Relaxed structures from a DFT study of Ru(cyclo[CCHCHCHCHCH]) adsorbed on Al-terminated RuAl(100)

They can include metastable forms and reference structures, such as a clean host or a free molecule. Learned potentials proposed many of the starting structures, and made any amorphous part.

A slab (Al48C6H5Ru37), relaxed in rev-vdW-DF2 with the first 48 atoms held:
96
Lattice="10.7907 0 0 -4.1503 9.9606 0 0 0 30" pbc="T T F"
Al 0 0 6
Al 4.15 0.83 6
Al 8.3 1.66 6
Al 1.66 2.49 6
Al 5.81 3.32 6
Al -0.83 4.15 6
Al 3.32 4.98 6
Al 7.471 5.81 6
Al 0.83 6.64 6
Al 4.98 7.471 6
Al -1.66 8.3 6
Al 2.49 9.131 6
Ru 2.075 0.415 7.496
Ru 6.225 1.245 7.496
Ru -0.415 2.075 7.496
Ru 3.735 2.905 7.496
Ru 7.886 3.735 7.496
Ru 1.245 4.565 7.496
Ru 5.395 5.395 7.496
Ru -1.245 6.225 7.496
Ru 2.905 7.056 7.496
Ru 7.055 7.886 7.496
Ru 0.415 8.716 7.496
Ru 4.565 9.546 7.496
Al 0 0 8.993
Al 4.15 0.83 8.993
Al 8.3 1.66 8.993
Al 1.66 2.49 8.993
Al 5.81 3.32 8.993
Al -0.83 4.15 8.993
Al 3.32 4.98 8.993
Al 7.471 5.81 8.993
Al 0.83 6.64 8.993
Al 4.98 7.471 8.993
Al -1.66 8.3 8.993
Al 2.49 9.131 8.993
Ru 2.075 0.415 10.489
Ru 6.225 1.245 10.489
Ru -0.415 2.075 10.489
Ru 3.735 2.905 10.489
Ru 7.886 3.735 10.489
Ru 1.245 4.565 10.489
Ru 5.395 5.395 10.489
Ru -1.245 6.225 10.489
Ru 2.905 7.056 10.489
Ru 7.055 7.886 10.489
Ru 0.415 8.716 10.489
Ru 4.565 9.546 10.489
Al -0.002 0.005 11.971
Al 4.152 0.841 11.986
Al 8.319 1.668 11.978
Al 1.66 2.501 11.983
Al 5.812 3.325 11.982
Al -0.834 4.14 11.983
Al 3.318 4.979 11.978
Al 7.459 5.8 11.976
Al 0.824 6.64 11.967
Al 4.985 7.468 11.969
Al -1.659 8.299 11.964
Al 2.491 9.122 11.965
Ru 2.09 0.419 13.495
Ru 6.228 1.236 13.489
Ru 3.731 2.936 13.465
Ru 1.266 4.577 13.538
Ru 5.367 5.385 13.534
Ru -1.259 6.22 13.514
Ru 2.905 7.04 13.503
Ru 7.059 7.892 13.528
Ru 0.41 8.727 13.533
Ru 4.568 9.545 13.529
Ru -0.375 2.077 13.566
Ru 7.858 3.717 13.572
Al 0.014 0.002 14.796
Al 8.309 1.654 14.797
Al -0.816 4.157 14.788
Al 7.439 5.804 14.786
Al 0.828 6.644 14.782
Al 4.973 7.455 14.781
Al -1.654 8.297 14.786
Al 2.491 9.108 14.775
Al 4.167 0.821 14.943
Al 1.746 2.491 14.906
Al 5.732 3.276 14.906
Al 3.305 5.046 15.057
Ru 3.767 2.718 16.451
C 3.374 4.791 17.083
H 5.549 5.018 17.245
H 1.275 4.196 17.294
C 2.305 3.966 17.587
C 4.685 4.422 17.558
C 4.928 3.258 18.348
C 2.531 2.797 18.373
H 5.951 2.994 18.624
H 1.687 2.172 18.67
C 3.852 2.413 18.719
H 4.033 1.504 19.292

A slab (Al48C6H5Ru37), relaxed in rev-vdW-DF2 with the first 48 atoms held:
96
Lattice="10.7907 0 0 -4.1503 9.9606 0 0 0 30" pbc="T T F"
Al 0 0 6
Al 4.15 0.83 6
Al 8.3 1.66 6
Al 1.66 2.49 6
Al 5.81 3.32 6
Al -0.83 4.15 6
Al 3.32 4.98 6
Al 7.471 5.81 6
Al 0.83 6.64 6
Al 4.98 7.471 6
Al -1.66 8.3 6
Al 2.49 9.131 6
Ru 2.075 0.415 7.496
Ru 6.225 1.245 7.496
Ru -0.415 2.075 7.496
Ru 3.735 2.905 7.496
Ru 7.886 3.735 7.496
Ru 1.245 4.565 7.496
Ru 5.395 5.395 7.496
Ru -1.245 6.225 7.496
Ru 2.905 7.056 7.496
Ru 7.055 7.886 7.496
Ru 0.415 8.716 7.496
Ru 4.565 9.546 7.496
Al 0 0 8.993
Al 4.15 0.83 8.993
Al 8.3 1.66 8.993
Al 1.66 2.49 8.993
Al 5.81 3.32 8.993
Al -0.83 4.15 8.993
Al 3.32 4.98 8.993
Al 7.471 5.81 8.993
Al 0.83 6.64 8.993
Al 4.98 7.471 8.993
Al -1.66 8.3 8.993
Al 2.49 9.131 8.993
Ru 2.075 0.415 10.489
Ru 6.225 1.245 10.489
Ru -0.415 2.075 10.489
Ru 3.735 2.905 10.489
Ru 7.886 3.735 10.489
Ru 1.245 4.565 10.489
Ru 5.395 5.395 10.489
Ru -1.245 6.225 10.489
Ru 2.905 7.056 10.489
Ru 7.055 7.886 10.489
Ru 0.415 8.716 10.489
Ru 4.565 9.546 10.489
Al 4.164 0.836 11.966
Al 8.286 1.65 11.975
Al 1.668 2.494 11.97
Al 5.786 3.317 11.973
Al -0.83 4.159 11.97
Al 3.322 4.977 11.973
Al 7.47 5.826 11.966
Al 0.826 6.641 11.973
Al 4.976 7.493 11.984
Al -1.654 8.277 11.973
Al 2.513 9.135 11.984
Al 6.637 9.944 11.975
Ru -0.422 2.065 13.399
Ru 2.097 0.415 13.481
Ru 6.226 1.25 13.535
Ru 7.876 3.755 13.48
Ru 1.237 4.554 13.499
Ru 5.386 5.4 13.531
Ru 2.909 7.061 13.537
Ru 7.06 7.889 13.536
Ru 0.422 8.709 13.531
Ru 3.694 2.894 13.572
Ru -1.24 6.184 13.572
Ru 4.604 9.604 13.64
Al 4.147 0.826 14.8
Al 5.797 3.325 14.781
Al 3.292 4.972 14.798
Al 7.467 5.806 14.799
Al 0.833 6.611 14.798
Al 4.989 7.47 14.798
Al -1.651 8.29 14.781
Al 2.486 9.139 14.798
Al 8.251 1.77 14.888
Al 1.546 2.463 14.906
Al -0.812 4.036 14.904
Al -4.03 9.959 14.89
Ru -0.517 1.934 16.288
H 1.402 4.867 17.493
C 0.203 3.071 17.735
C 0.919 4.177 18.193
H 9.81 1.308 18.271
C -0.406 2.2 18.645
C 1.009 4.393 19.574
H 1.565 5.255 19.949
C -0.321 2.409 20.021
C 0.397 3.521 20.478
H 9.991 1.726 20.725
H 0.477 3.708 21.55

A slab (Al48C6H5Ru37), relaxed in rev-vdW-DF2 with the first 48 atoms held:
96
Lattice="10.7907 0 0 -4.1503 9.9606 0 0 0 30" pbc="T T F"
Al 0 0 6
Al 4.15 0.83 6
Al 8.3 1.66 6
Al 1.66 2.49 6
Al 5.81 3.32 6
Al -0.83 4.15 6
Al 3.32 4.98 6
Al 7.471 5.81 6
Al 0.83 6.64 6
Al 4.98 7.471 6
Al -1.66 8.3 6
Al 2.49 9.131 6
Ru 2.075 0.415 7.496
Ru 6.225 1.245 7.496
Ru -0.415 2.075 7.496
Ru 3.735 2.905 7.496
Ru 7.886 3.735 7.496
Ru 1.245 4.565 7.496
Ru 5.395 5.395 7.496
Ru -1.245 6.225 7.496
Ru 2.905 7.056 7.496
Ru 7.055 7.886 7.496
Ru 0.415 8.716 7.496
Ru 4.565 9.546 7.496
Al 0 0 8.993
Al 4.15 0.83 8.993
Al 8.3 1.66 8.993
Al 1.66 2.49 8.993
Al 5.81 3.32 8.993
Al -0.83 4.15 8.993
Al 3.32 4.98 8.993
Al 7.471 5.81 8.993
Al 0.83 6.64 8.993
Al 4.98 7.471 8.993
Al -1.66 8.3 8.993
Al 2.49 9.131 8.993
Ru 2.075 0.415 10.489
Ru 6.225 1.245 10.489
Ru -0.415 2.075 10.489
Ru 3.735 2.905 10.489
Ru 7.886 3.735 10.489
Ru 1.245 4.565 10.489
Ru 5.395 5.395 10.489
Ru -1.245 6.225 10.489
Ru 2.905 7.056 10.489
Ru 7.055 7.886 10.489
Ru 0.415 8.716 10.489
Ru 4.565 9.546 10.489
Al 10.771 0.016 11.936
Al 4.181 0.851 11.959
Al 8.295 1.7 11.97
Al 1.666 2.519 11.983
Al 5.789 3.331 11.999
Al -0.826 4.154 11.976
Al 3.317 4.976 12.012
Al 7.465 5.799 11.982
Al 0.86 6.607 12.004
Al 4.969 7.45 11.978
Al -1.635 8.267 11.953
Al 2.467 9.115 11.962
Ru 2.101 0.407 13.387
Ru 7.063 7.902 13.396
Ru 6.231 1.258 13.514
Ru -0.4 2.093 13.505
Ru -1.249 6.197 13.508
Ru 0.407 8.699 13.535
Ru 4.527 9.541 13.451
Ru 3.667 2.88 13.639
Ru 7.865 3.811 13.598
Ru 1.26 4.489 13.639
Ru 5.416 5.423 13.557
Ru 2.954 7.065 13.588
Al 10.754 0.011 14.681
Al 8.315 1.678 14.742
Al 4.16 0.797 14.767
Al 5.787 3.333 14.808
Al -0.843 4.14 14.842
Al 3.351 5 14.849
Al 0.835 6.616 14.784
Al -1.677 8.273 14.809
Al 2.492 9.143 14.801
Al 5.12 7.541 14.983
Al 1.563 2.19 15.136
Al 7.453 6.043 15.063
Ru 7.194 8.355 16.387
C 1.133 0.723 16.858
H -0.971 9.913 17.041
H 9.769 1.061 17.053
C 10.605 0.413 17.35
C -2.021 9.764 17.332
C -2.286 8.664 18.205
C 6.154 9.286 18.222
H -1.462 8.026 18.528
H 5.125 9.133 18.552
C 7.181 8.413 18.657
H 6.965 7.587 19.332

A slab (Al48C6H5Ru37), relaxed in rev-vdW-DF2 with the first 48 atoms held:
96
Lattice="10.7907 0 0 -4.1503 9.9606 0 0 0 30" pbc="T T F"
Al 0 0 6
Al 4.15 0.83 6
Al 8.3 1.66 6
Al 1.66 2.49 6
Al 5.81 3.32 6
Al -0.83 4.15 6
Al 3.32 4.98 6
Al 7.471 5.81 6
Al 0.83 6.64 6
Al 4.98 7.471 6
Al -1.66 8.3 6
Al 2.49 9.131 6
Ru 2.075 0.415 7.496
Ru 6.225 1.245 7.496
Ru -0.415 2.075 7.496
Ru 3.735 2.905 7.496
Ru 7.886 3.735 7.496
Ru 1.245 4.565 7.496
Ru 5.395 5.395 7.496
Ru -1.245 6.225 7.496
Ru 2.905 7.056 7.496
Ru 7.055 7.886 7.496
Ru 0.415 8.716 7.496
Ru 4.565 9.546 7.496
Al 0 0 8.993
Al 4.15 0.83 8.993
Al 8.3 1.66 8.993
Al 1.66 2.49 8.993
Al 5.81 3.32 8.993
Al -0.83 4.15 8.993
Al 3.32 4.98 8.993
Al 7.471 5.81 8.993
Al 0.83 6.64 8.993
Al 4.98 7.471 8.993
Al -1.66 8.3 8.993
Al 2.49 9.131 8.993
Ru 2.075 0.415 10.489
Ru 6.225 1.245 10.489
Ru -0.415 2.075 10.489
Ru 3.735 2.905 10.489
Ru 7.886 3.735 10.489
Ru 1.245 4.565 10.489
Ru 5.395 5.395 10.489
Ru -1.245 6.225 10.489
Ru 2.905 7.056 10.489
Ru 7.055 7.886 10.489
Ru 0.415 8.716 10.489
Ru 4.565 9.546 10.489
Al 4.148 0.838 11.963
Al 8.314 1.645 11.965
Al 1.654 2.486 11.974
Al 5.802 3.319 11.963
Al -0.823 4.143 11.97
Al 3.322 4.988 11.974
Al 7.449 5.82 11.979
Al 0.84 6.636 11.97
Al 4.99 7.468 11.995
Al -1.677 8.316 11.979
Al 2.509 9.124 11.965
Al -4.144 9.953 11.995
Ru -1.256 6.233 13.394
Ru 2.08 0.418 13.54
Ru 6.235 1.239 13.527
Ru 3.734 2.906 13.525
Ru 7.892 3.717 13.475
Ru 1.234 4.572 13.51
Ru 5.395 5.389 13.541
Ru 0.434 8.717 13.474
Ru 4.576 9.539 13.536
Ru -0.422 2.112 13.57
Ru 2.869 7.047 13.57
Ru 7.103 7.854 13.652
Al 0.005 0.026 14.801
Al 4.16 0.824 14.781
Al 8.302 1.666 14.797
Al 1.659 2.509 14.8
Al 5.82 3.314 14.782
Al 3.302 4.974 14.8
Al 4.958 7.456 14.801
Al 2.485 9.127 14.797
Al -0.861 4.264 14.903
Al 7.471 5.693 14.888
Al 0.713 6.626 14.903
Al -1.552 8.346 14.888
Ru -1.384 6.32 16.289
H 1.536 4.376 17.485
C -0.256 5.579 17.732
C 0.843 4.849 18.188
H -2.016 6.764 18.275
C -1.131 6.177 18.646
C 1.046 4.732 19.568
H 1.902 4.165 19.941
C -0.935 6.065 20.022
C 0.169 5.333 20.476
H -1.621 6.535 20.729
H 0.345 5.231 21.547

A slab (Al48C6H5Ru37), relaxed in rev-vdW-DF2 with the first 48 atoms held:
96
Lattice="10.7907 0 0 -4.1503 9.9606 0 0 0 30" pbc="T T F"
Al 0 0 6
Al 4.15 0.83 6
Al 8.3 1.66 6
Al 1.66 2.49 6
Al 5.81 3.32 6
Al -0.83 4.15 6
Al 3.32 4.98 6
Al 7.471 5.81 6
Al 0.83 6.64 6
Al 4.98 7.471 6
Al -1.66 8.3 6
Al 2.49 9.131 6
Ru 2.075 0.415 7.496
Ru 6.225 1.245 7.496
Ru -0.415 2.075 7.496
Ru 3.735 2.905 7.496
Ru 7.886 3.735 7.496
Ru 1.245 4.565 7.496
Ru 5.395 5.395 7.496
Ru -1.245 6.225 7.496
Ru 2.905 7.056 7.496
Ru 7.055 7.886 7.496
Ru 0.415 8.716 7.496
Ru 4.565 9.546 7.496
Al 0 0 8.993
Al 4.15 0.83 8.993
Al 8.3 1.66 8.993
Al 1.66 2.49 8.993
Al 5.81 3.32 8.993
Al -0.83 4.15 8.993
Al 3.32 4.98 8.993
Al 7.471 5.81 8.993
Al 0.83 6.64 8.993
Al 4.98 7.471 8.993
Al -1.66 8.3 8.993
Al 2.49 9.131 8.993
Ru 2.075 0.415 10.489
Ru 6.225 1.245 10.489
Ru -0.415 2.075 10.489
Ru 3.735 2.905 10.489
Ru 7.886 3.735 10.489
Ru 1.245 4.565 10.489
Ru 5.395 5.395 10.489
Ru -1.245 6.225 10.489
Ru 2.905 7.056 10.489
Ru 7.055 7.886 10.489
Ru 0.415 8.716 10.489
Ru 4.565 9.546 10.489
Al 10.779 0.009 11.996
Al 4.133 0.836 11.965
Al 8.319 1.633 11.981
Al 1.647 2.497 11.995
Al 5.797 3.32 11.965
Al -0.798 4.143 11.981
Al 3.311 4.973 11.975
Al 7.465 5.822 11.965
Al 0.839 6.64 11.967
Al 4.984 7.481 11.976
Al -1.672 8.314 11.965
Al 2.494 9.123 11.968
Ru 7.903 3.723 13.375
Ru 2.06 0.424 13.527
Ru 6.208 1.246 13.484
Ru 5.403 5.389 13.502
Ru -1.251 6.24 13.482
Ru 2.909 7.053 13.526
Ru 0.404 8.722 13.529
Ru 3.765 2.914 13.556
Ru 1.247 4.573 13.556
Ru 7.059 7.854 13.559
Ru 4.559 9.54 13.556
Ru -0.468 2.11 13.657
Al 4.148 0.84 14.793
Al 1.682 2.504 14.804
Al 3.35 4.985 14.818
Al 0.826 6.649 14.788
Al 4.987 7.439 14.817
Al -1.669 8.297 14.794
Al 2.48 9.131 14.788
Al 6.636 9.935 14.805
Al 8.191 1.629 14.904
Al 5.927 3.344 14.867
Al -0.844 4.263 14.905
Al 7.496 5.691 14.866
Ru 8.011 3.645 16.319
C 6.523 4.598 17.325
H 5.204 2.868 17.493
H 7.533 6.523 17.517
C 5.298 3.951 17.638
C 6.591 5.979 17.652
C 4.181 4.657 18.099
C 5.478 6.688 18.116
H 3.25 4.12 18.302
C 4.252 6.039 18.304
H 5.571 7.756 18.334
H 3.376 6.596 18.638
